Relaxed crystal structures

Ca4YSbTe4 (I4/m), relaxed in r2SCAN+rVV10:
{"group": "I4/m", "cell": {"a": 10.012, "c": 6.294}, "sites": [["Y", "2a", 0, 0, 0], ["Sb", "2b", 0, 0, 0.5], ["Ca", "8h", 0.2054, 0.4025, 0], ["Te", "8h", 0.2965, 0.0953, 0]]}

KSr2YTe4 (Cmmm), relaxed in r2SCAN+rVV10:
{"group": "Cmmm", "cell": {"a": 13.22, "b": 9.515, "c": 4.592}, "sites": [["Y", "2a", 0, 0, 0], ["K", "2b", 0.5, 0, 0], ["Sr", "4f", 0.25, 0.25, 0.5], ["Te", "4g", 0.2362, 0, 0], ["Te", "4j", 0, 0.2233, 0.5]]}

KSr2YTe4 (Cmmm), relaxed in r2SCANh:
{"group": "Cmmm", "cell": {"a": 13.288, "b": 9.561, "c": 4.617}, "sites": [["Y", "2a", 0, 0, 0], ["K", "2b", 0.5, 0, 0], ["Sr", "4f", 0.25, 0.25, 0.5], ["Te", "4g", 0.2353, 0, 0], ["Te", "4j", 0, 0.2217, 0.5]]}

RbBa2YTe4 (Cmmm), relaxed in r2SCAN+rVV10:
{"group": "Cmmm", "cell": {"a": 13.717, "b": 9.979, "c": 4.719}, "sites": [["Y", "2a", 0, 0, 0], ["Rb", "2b", 0.5, 0, 0], ["Ba", "4f", 0.25, 0.25, 0.5], ["Te", "4g", 0.2291, 0, 0], ["Te", "4j", 0, 0.2118, 0.5]]}

KCa2YTe4 (Cmmm), relaxed in r2SCAN+rVV10:
{"group": "Cmmm", "cell": {"a": 12.889, "b": 9.24, "c": 4.496}, "sites": [["Y", "2a", 0, 0, 0], ["K", "2b", 0.5, 0, 0], ["Ca", "4f", 0.25, 0.25, 0.5], ["Te", "4g", 0.2395, 0, 0], ["Te", "4j", 0, 0.2286, 0.5]]}

KSrCaYTe4 (P2/m), relaxed in r2SCAN+rVV10:
{"group": "P2/m", "cell": {"a": 8.11, "b": 4.544, "c": 7.961, "beta": 108.63}, "sites": [["Y", "1a", 0, 0, 0], ["K", "1g", 0.5, 0, 0.5], ["Sr", "1e", 0.5, 0.5, 0], ["Ca", "1f", 0, 0.5, 0.5], ["Te", "2m", 0.2294, 0, 0.7534], ["Te", "2n", 0.2217, 0.5, 0.2305]]}

KBaCaYTe4 (P2/m), relaxed in r2SCAN+rVV10:
{"group": "P2/m", "cell": {"a": 8.332, "b": 4.592, "c": 7.976, "beta": 108.48}, "sites": [["Y", "1a", 0, 0, 0], ["K", "1g", 0.5, 0, 0.5], ["Ba", "1e", 0.5, 0.5, 0], ["Ca", "1f", 0, 0.5, 0.5], ["Te", "2m", 0.2187, 0, 0.7467], ["Te", "2n", 0.2148, 0.5, 0.2319]]}

KSrCaYTe4 (Imma), relaxed in r2SCAN+rVV10:
{"group": "Imma", "cell": {"a": 9.372, "b": 9.092, "c": 13.054}, "sites": [["Y", "4a", 0, 0, 0], ["K", "4b", 0, 0, 0.5], ["Ca", "4c", 0.25, 0.25, 0.25], ["Sr", "4d", 0.25, 0.25, 0.75], ["Te", "8h", 0, 0.0084, 0.238], ["Te", "8i", 0.226, 0.25, 0.0041]]}

KSrCaYTe4 (R3m), relaxed in r2SCAN+rVV10:
{"group": "R3m", "cell": {"a": 4.571, "c": 46.883}, "sites": [["Y", "3a", 0, 0, 0], ["Ca", "3a", 0, 0, 0.7485], ["Sr", "3a", 0, 0, 0.4964], ["K", "3a", 0, 0, 0.245], ["Te", "3a", 0, 0, 0.3714], ["Te", "3a", 0, 0, 0.1155], ["Te", "3a", 0, 0, 0.8676], ["Te", "3a", 0, 0, 0.6329]]}
